Relaxed surfaces of Rb3ReO5 (P-3)

Miller indices refer to the conventional cell with roughly a = 10.9 Å, c = 11.5 Å. A slab's termination, or an adsorbate's site, needn't be the most stable one. Unless it was free, the lattice is the bulk crystal's, which may come from another functional.

A (0001) slab (30 O, 18 Rb and 6 Re atoms), relaxed in r2SCAN with the first 20 atoms held:
54
Lattice="11.1146 0 0 -5.5573 9.6255 0 0 0 25.6666" pbc="T T F"
Rb 5.557 3.209 10.568
O -0.442 3.649 10.832
O 2.618 7.418 10.832
O -2.176 8.184 10.832
O 3.482 1.136 11.21
O 8.39 2.448 11.21
O 4.8 6.042 11.21
Rb 7.326 0.138 12.05
Rb 2.014 3.212 12.05
Rb 7.332 6.276 12.05
Rb -1.775 3.35 13.616
Rb 3.544 6.413 13.616
Rb -1.769 9.488 13.616
O 0.758 3.584 14.457
O -2.833 7.178 14.457
O 2.075 8.49 14.457
O 7.733 1.442 14.834
O 2.939 2.207 14.834
O 5.999 5.976 14.834
Rb 0 6.417 15.098
Rb 1.522 3.632 8.051
Rb -3.173 6.491 8.051
Rb 1.651 9.128 8.051
O -1.174 4.351 8.459
O 2.376 6.433 8.459
O -1.202 8.467 8.459
O 2.527 0.697 8.826
O 9.247 1.84 8.826
O 4.898 7.089 8.826
Rb 0 0 9.776
O 5.532 0.584 9.846
Re -1.893 3.329 9.805
O 3.297 4.542 9.846
O 7.842 4.499 9.846
Re 3.62 6.321 9.805
Re -1.727 9.6 9.805
Rb 0 6.417 9.991
Rb 5.557 3.209 15.676
O -2.285 5.127 15.821
O 2.26 5.083 15.821
O 0.025 9.041 15.821
Rb 0 0 15.891
Re 7.285 0.025 15.862
Re 1.937 3.304 15.862
Re 7.45 6.296 15.862
O 0.66 2.537 16.841
O -3.69 7.786 16.841
O 3.031 8.928 16.841
O 6.76 1.159 17.208
O 3.181 3.192 17.208
O 6.731 5.274 17.208
Rb 3.907 0.498 17.616
Rb 8.73 3.134 17.616
Rb 4.035 5.993 17.616

A (0001) slab (30 O, 18 Rb and 6 Re atoms), relaxed in r2SCAN with the first 18 atoms held:
54
Lattice="11.1146 0 0 -5.5573 9.6255 0 0 0 25.9346" pbc="T T F"
O 0.649 2.571 11.181
O -3.655 7.778 11.181
O 3.006 8.902 11.181
O 6.787 1.117 11.581
O 3.131 3.189 11.581
O 6.753 5.319 11.581
Rb 3.784 0.369 12.05
Rb 8.904 3.092 12.05
Rb 3.985 6.165 12.05
Rb 1.573 3.461 13.884
Rb -3.346 6.533 13.884
Rb 1.774 9.257 13.884
O -1.196 4.306 14.354
O 2.426 6.437 14.354
O -1.23 8.508 14.354
O 2.551 0.723 14.754
O 9.213 1.848 14.754
O 4.908 7.055 14.754
Rb -1.77 3.428 8.058
Rb 3.473 6.378 8.058
Rb -1.703 9.444 8.058
O 0.796 3.509 8.758
O -2.916 7.181 8.758
O 2.12 8.56 8.758
O 7.892 1.513 9.256
O 2.921 2.035 9.256
O 5.859 6.078 9.256
Rb 0 6.417 9.704
O 2.35 5.013 10.049
O -2.391 5.083 10.049
O 0.041 9.154 10.049
Rb 0 0 10.199
Re 7.328 0.072 10.155
Re 1.955 3.243 10.155
Rb 5.557 3.209 10.227
Re 7.388 6.31 10.155
Rb 0 0 15.736
Rb 0 6.417 15.708
Re -1.831 3.315 15.779
Re 3.602 6.382 15.779
Re -1.771 9.554 15.779
O 5.517 0.471 15.886
O 7.948 4.542 15.886
O 3.207 4.612 15.886
Rb 5.557 3.209 16.23
O -0.301 3.547 16.678
O 2.636 7.591 16.678
O -2.335 8.113 16.678
O 3.437 1.065 17.176
O 8.474 2.444 17.176
O 4.761 6.116 17.176
Rb 7.261 0.181 17.877
Rb 2.084 3.247 17.877
Rb 7.327 6.197 17.877
